Relaxed surfaces of Bi4O7 (P-1)

Miller indices refer to the conventional cell with roughly a = 6.8 Å, b = 7.0 Å, c = 7.8 Å, alpha = 72.7°, beta = 88.8°, gamma = 76.7°. A slab's termination, or an adsorbate's site, needn't be the most stable one. Unless it was free, the lattice is the bulk crystal's, which may come from another functional.

A (110) slab (16 Bi and 28 O atoms), relaxed in r2SCAN with the first 18 atoms held:
44
Lattice="7.8154 0 0 -1.9448 8.3238 0 0 0 25.1368" pbc="T T F"
O 5.757 7.979 10.71
O 2.386 7.833 10.916
Bi 5.991 1.095 11.019
O 3.675 2.478 11.037
O 0.517 2.487 11.068
Bi 2.103 1.017 11.236
O -0.212 5.239 11.684
O 4.414 5.147 11.787
Bi 2.245 6.24 12.517
Bi 5.996 6.43 12.62
O 3.827 7.522 13.35
O 0.637 7.43 13.453
Bi 0.268 3.329 13.901
O 1.854 1.858 14.069
O 6.511 1.868 14.1
Bi 4.195 3.25 14.118
O 5.855 4.836 14.221
O 2.485 4.691 14.427
Bi 2.16 2.153 7.515
O 0.567 3.258 8.145
O 3.687 3.354 8.102
Bi 5.96 7.507 8.659
O -0.326 6.031 8.925
O 4.355 6.045 8.919
Bi 2.399 7.163 8.905
O 5.812 0.46 8.971
O 2.17 0.705 9.055
O 6.008 3.37 9.918
Bi 0.105 4.248 9.908
Bi 4.104 4.187 9.942
O 2.133 5.056 10.045
O -1.708 7.613 15.092
Bi 2.266 0.098 15.229
Bi 6.082 0.159 15.195
O 4.178 0.976 15.219
O 0.201 3.641 16.082
O 4.374 3.885 16.166
Bi 5.843 5.506 16.231
O 0.752 6.639 16.212
O 3.886 6.624 16.218
Bi 2.281 5.163 16.478
O 6.499 0.992 17.035
O 1.804 1.088 16.992
Bi 0.21 2.193 17.622

A (110) slab with OH added as an adsorbate (16 Bi, 1 H and 29 O atoms, net moment 1 μB), relaxed in r2SCAN with the first 22 atoms held:
46
Lattice="7.8154 0 0 -1.9448 8.3238 0 0 0 25.1368" pbc="T T F"
Bi 2.16 2.153 6.265
O 0.567 3.258 6.895
O 3.687 3.354 6.852
Bi 5.96 7.507 7.409
O 5.812 0.46 7.721
O -0.326 6.031 7.675
O 4.355 6.045 7.669
Bi 2.399 7.163 7.655
O 2.17 0.705 7.805
O 6.008 3.37 8.668
Bi 0.105 4.248 8.658
Bi 4.104 4.187 8.692
O 2.133 5.056 8.795
O 5.757 7.979 9.46
O 2.386 7.833 9.666
Bi 5.991 1.095 9.769
O 0.517 2.487 9.818
O 3.675 2.478 9.787
Bi 2.103 1.017 9.986
O -0.212 5.239 10.434
O 4.414 5.147 10.537
Bi 2.245 6.24 11.267
Bi 6.02 6.405 11.355
O 3.791 7.558 12.106
O 0.599 7.383 12.18
Bi 0.27 3.313 12.625
O 1.69 1.7 12.696
O 6.351 1.97 12.866
Bi 4.256 3.147 12.976
O 5.892 4.844 13.031
O 2.303 4.644 13.082
O -1.762 7.586 13.848
Bi 2.189 0.071 13.958
Bi 6.043 0.186 13.953
O 4.097 0.969 13.973
O 0.306 3.64 14.835
O 4.237 3.926 14.955
Bi 5.783 5.579 15.011
O 0.576 6.592 14.996
O 3.815 6.64 14.953
Bi 2.164 5.127 15.143
O 1.809 1.063 15.722
O 6.51 1.08 15.706
Bi 0.292 2.231 16.445
H 2.98 3.308 16.802
O 2.176 3.817 17.003

A (110) slab with OH added as an adsorbate (16 Bi, 1 H and 29 O atoms, net moment 1 μB), relaxed in r2SCAN with the first 22 atoms held:
46
Lattice="7.8154 0 0 -1.9448 8.3238 0 0 0 25.1368" pbc="T T F"
Bi 2.16 2.153 6.265
O 0.567 3.258 6.895
O 3.687 3.354 6.852
Bi 5.96 7.507 7.409
O 5.812 0.46 7.721
O -0.326 6.031 7.675
O 4.355 6.045 7.669
Bi 2.399 7.163 7.655
O 2.17 0.705 7.805
O 6.008 3.37 8.668
Bi 0.105 4.248 8.658
Bi 4.104 4.187 8.692
O 2.133 5.056 8.795
O 5.757 7.979 9.46
O 2.386 7.833 9.666
Bi 5.991 1.095 9.769
O 0.517 2.487 9.818
O 3.675 2.478 9.787
Bi 2.103 1.017 9.986
O -0.212 5.239 10.434
O 4.414 5.147 10.537
Bi 2.245 6.24 11.267
Bi 6.021 6.409 11.435
O 0.457 7.362 12.023
O 3.895 7.508 11.986
O 1.839 1.786 12.526
Bi 0.305 3.345 12.566
O 6.405 1.955 12.825
Bi 4.281 3.117 12.874
O 6.019 4.835 12.897
O 2.307 4.689 13.124
O -1.739 7.71 13.518
O 4.149 0.918 13.733
Bi 2.181 0.131 13.846
Bi 6.1 0.153 13.905
O 0.035 3.719 14.767
O 4.392 3.845 14.838
O 0.697 6.693 14.846
O 3.841 6.656 14.848
Bi 6.049 5.216 15.118
Bi 2.272 5.275 15.142
O 1.694 1.27 15.436
O 6.444 1.013 15.736
Bi 0.081 2.295 16.4
H 5.341 3.25 16.731
O 6.132 3.775 16.926

A (110) slab (16 Bi and 28 O atoms), relaxed in r2SCAN with the first 22 atoms held:
44
Lattice="7.8154 0 0 -1.9448 8.3238 0 0 0 25.1368" pbc="T T F"
Bi 2.16 2.153 6.265
O 0.567 3.258 6.895
O 3.687 3.354 6.852
Bi 5.96 7.507 7.409
O 5.812 0.46 7.721
O -0.326 6.031 7.675
O 4.355 6.045 7.669
Bi 2.399 7.163 7.655
O 2.17 0.705 7.805
O 6.008 3.37 8.668
Bi 0.105 4.248 8.658
Bi 4.104 4.187 8.692
O 2.133 5.056 8.795
O 5.757 7.979 9.46
O 2.386 7.833 9.666
Bi 5.991 1.095 9.769
O 0.517 2.487 9.818
O 3.675 2.478 9.787
Bi 2.103 1.017 9.986
O -0.212 5.239 10.434
O 4.414 5.147 10.537
Bi 2.245 6.24 11.267
Bi 6.025 6.404 11.337
O 0.591 7.432 12.122
O 3.783 7.594 12.067
O 1.722 1.732 12.712
Bi 0.303 3.348 12.67
O 6.372 1.982 12.957
Bi 4.29 3.141 13.041
O 5.941 4.859 13.024
O 2.271 4.655 13.224
O -1.763 7.619 13.832
Bi 2.198 0.072 13.927
Bi 6.037 0.154 13.933
O 4.11 0.968 14.003
O 0.181 3.616 14.873
O 0.641 6.625 14.938
O 3.818 6.608 14.891
O 4.364 3.908 14.997
Bi 5.828 5.563 15.005
Bi 2.191 5.17 15.242
O 1.763 1.087 15.685
O 6.458 0.943 15.79
Bi 0.172 2.148 16.382

A (110) slab (16 Bi and 28 O atoms), relaxed in HSE06+D4 with the first 22 atoms held:
44
Lattice="7.8154 0 0 -1.9448 8.3238 0 0 0 25.1368" pbc="T T F"
Bi 2.16 2.153 6.265
O 0.567 3.258 6.895
O 3.687 3.354 6.852
Bi 5.96 7.507 7.409
O 5.812 0.46 7.721
O -0.326 6.031 7.675
O 4.355 6.045 7.669
Bi 2.399 7.163 7.655
O 2.17 0.705 7.805
O 6.008 3.37 8.668
Bi 0.105 4.248 8.658
Bi 4.104 4.187 8.692
O 2.133 5.056 8.795
O 5.757 7.979 9.46
O 2.386 7.833 9.666
Bi 5.991 1.095 9.769
O 0.517 2.487 9.818
O 3.675 2.478 9.787
Bi 2.103 1.017 9.986
O -0.212 5.239 10.434
O 4.414 5.147 10.537
Bi 2.245 6.24 11.267
Bi 6.022 6.396 11.297
O 3.782 7.59 12.033
O 0.603 7.444 12.079
Bi 0.308 3.323 12.612
O 1.704 1.714 12.651
O 6.371 1.979 12.878
Bi 4.309 3.158 12.989
O 5.929 4.862 12.971
O 2.283 4.657 13.16
O -1.762 7.647 13.77
Bi 2.204 0.077 13.854
Bi 6.04 0.166 13.852
O 4.116 0.954 13.908
O 0.21 3.587 14.793
O 0.663 6.646 14.846
O 3.819 6.626 14.803
O 4.376 3.927 14.927
Bi 5.8 5.589 14.923
Bi 2.189 5.199 15.151
O 1.764 1.072 15.591
O 6.465 0.959 15.679
Bi 0.185 2.136 16.282

A (110) slab with OH added as an adsorbate (16 Bi, 1 H and 29 O atoms, net moment 1 μB), relaxed in HSE06+D4 with the first 22 atoms held:
46
Lattice="7.8154 0 0 -1.9448 8.3238 0 0 0 25.1368" pbc="T T F"
Bi 2.16 2.153 6.265
O 0.567 3.258 6.895
O 3.687 3.354 6.852
Bi 5.96 7.507 7.409
O 5.812 0.46 7.721
O -0.326 6.031 7.675
O 4.355 6.045 7.669
Bi 2.399 7.163 7.655
O 2.17 0.705 7.805
O 6.008 3.37 8.668
Bi 0.105 4.248 8.658
Bi 4.104 4.187 8.692
O 2.133 5.056 8.795
O 5.757 7.979 9.46
O 2.386 7.833 9.666
Bi 5.991 1.095 9.769
O 0.517 2.487 9.818
O 3.675 2.478 9.787
Bi 2.103 1.017 9.986
O -0.212 5.239 10.434
O 4.414 5.147 10.537
Bi 2.245 6.24 11.267
Bi 6.013 6.393 11.385
O 3.908 7.513 11.922
O 0.474 7.395 11.962
O 1.847 1.793 12.47
Bi 0.312 3.329 12.495
O 6.408 1.95 12.733
Bi 4.284 3.112 12.819
O 6.022 4.844 12.83
O 2.312 4.671 13.086
O -1.729 7.742 13.39
O 4.161 0.907 13.642
Bi 2.194 0.13 13.749
Bi 6.11 0.156 13.792
O 0.02 3.7 14.681
O 0.718 6.707 14.734
O 3.837 6.68 14.727
O 4.418 3.85 14.762
Bi 6.069 5.179 15.038
Bi 2.287 5.318 15.06
O 1.698 1.245 15.326
O 6.476 1.005 15.598
Bi 0.097 2.274 16.282
H 5.354 3.259 16.692
O 6.162 3.766 16.841
